Relaxed crystal structures

Sm3Ru4Ge13 (Pm-3n), relaxed in r2SCAN:
{"group": "Pm-3n", "cell": {"a": 9.048}, "sites": [["Sm", "6c", 0.25, 0, 0.5], ["Ru", "8e", 0.25, 0.25, 0.25], ["Ge", "2a", 0, 0, 0], ["Ge", "24k", 0, 0.1463, 0.295]]}

Sm3Os4Ge13 (Pm-3n), relaxed in r2SCAN:
{"group": "Pm-3n", "cell": {"a": 9.08}, "sites": [["Sm", "6c", 0.25, 0, 0.5], ["Os", "8e", 0.25, 0.25, 0.25], ["Ge", "2a", 0, 0, 0], ["Ge", "24k", 0, 0.1443, 0.2929]]}

Pr3Ru4Ge13 (Pm-3n), relaxed in r2SCAN:
{"group": "Pm-3n", "cell": {"a": 9.123}, "sites": [["Pr", "6c", 0.25, 0, 0.5], ["Ru", "8e", 0.25, 0.25, 0.25], ["Ge", "2a", 0, 0, 0], ["Ge", "24k", 0, 0.146, 0.2912]]}

Ac3Os4Ge13 (I-4m2), relaxed in r2SCAN:
{"group": "I-4m2", "cell": {"a": 4.479, "c": 40.694}, "sites": [["Ac", "2a", 0, 0, 0], ["Ac", "4e", 0, 0, 0.6313], ["Os", "4e", 0, 0, 0.0919], ["Os", "4e", 0, 0, 0.7205], ["Ge", "4e", 0, 0, 0.5302], ["Ge", "4e", 0, 0, 0.1513], ["Ge", "4f", 0, 0.5, 0.0658], ["Ge", "4f", 0, 0.5, 0.9337], ["Ge", "4f", 0, 0.5, 0.1883], ["Ge", "4f", 0, 0.5, 0.8069], ["Ge", "2c", 0, 0.5, 0.25]]}

Sm3Ru4Ge13 (P-4m2), relaxed in r2SCAN:
{"group": "P-4m2", "cell": {"a": 4.183, "c": 23.646}, "sites": [["Sm", "1a", 0, 0, 0], ["Sm", "2f", 0.5, 0.5, 0.2085], ["Ru", "2g", 0, 0.5, 0.1085], ["Ru", "2g", 0, 0.5, 0.8941], ["Ge", "2f", 0.5, 0.5, 0.0557], ["Ge", "2e", 0, 0, 0.1582], ["Ge", "2e", 0, 0, 0.2657], ["Ge", "2g", 0, 0.5, 0.3242], ["Ge", "2f", 0.5, 0.5, 0.3835], ["Ge", "2g", 0, 0.5, 0.5586], ["Ge", "1d", 0, 0, 0.5]]}

Lu3Ru4Ge13 (Pm-3n), relaxed in r2SCAN:
{"group": "Pm-3n", "cell": {"a": 8.931}, "sites": [["Lu", "6c", 0.25, 0, 0.5], ["Ru", "8e", 0.25, 0.25, 0.25], ["Ge", "2a", 0, 0, 0], ["Ge", "24k", 0, 0.1456, 0.2996]]}

Lu3Ru4Ge13 (Pm-3n), relaxed in PBEsol:
{"group": "Pm-3n", "cell": {"a": 8.874}, "sites": [["Lu", "6c", 0.25, 0, 0.5], ["Ru", "8e", 0.25, 0.25, 0.25], ["Ge", "2a", 0, 0, 0], ["Ge", "24k", 0, 0.1467, 0.303]]}

Sm3Fe4Ge13 (P42/mmc), relaxed in r2SCAN:
{"group": "P4_2/mmc", "cell": {"a": 8.834, "c": 8.911}, "sites": [["Sm", "2e", 0, 0, 0.25], ["Sm", "4k", 0.2526, 0.5, 0.5], ["Fe", "8n", 0.2493, 0.2493, 0.25], ["Ge", "2c", 0, 0.5, 0], ["Ge", "8o", 0, 0.3359, 0.3277], ["Ge", "8p", 0.5, 0.2833, 0.3464], ["Ge", "8q", 0.1492, 0.2103, 0]]}
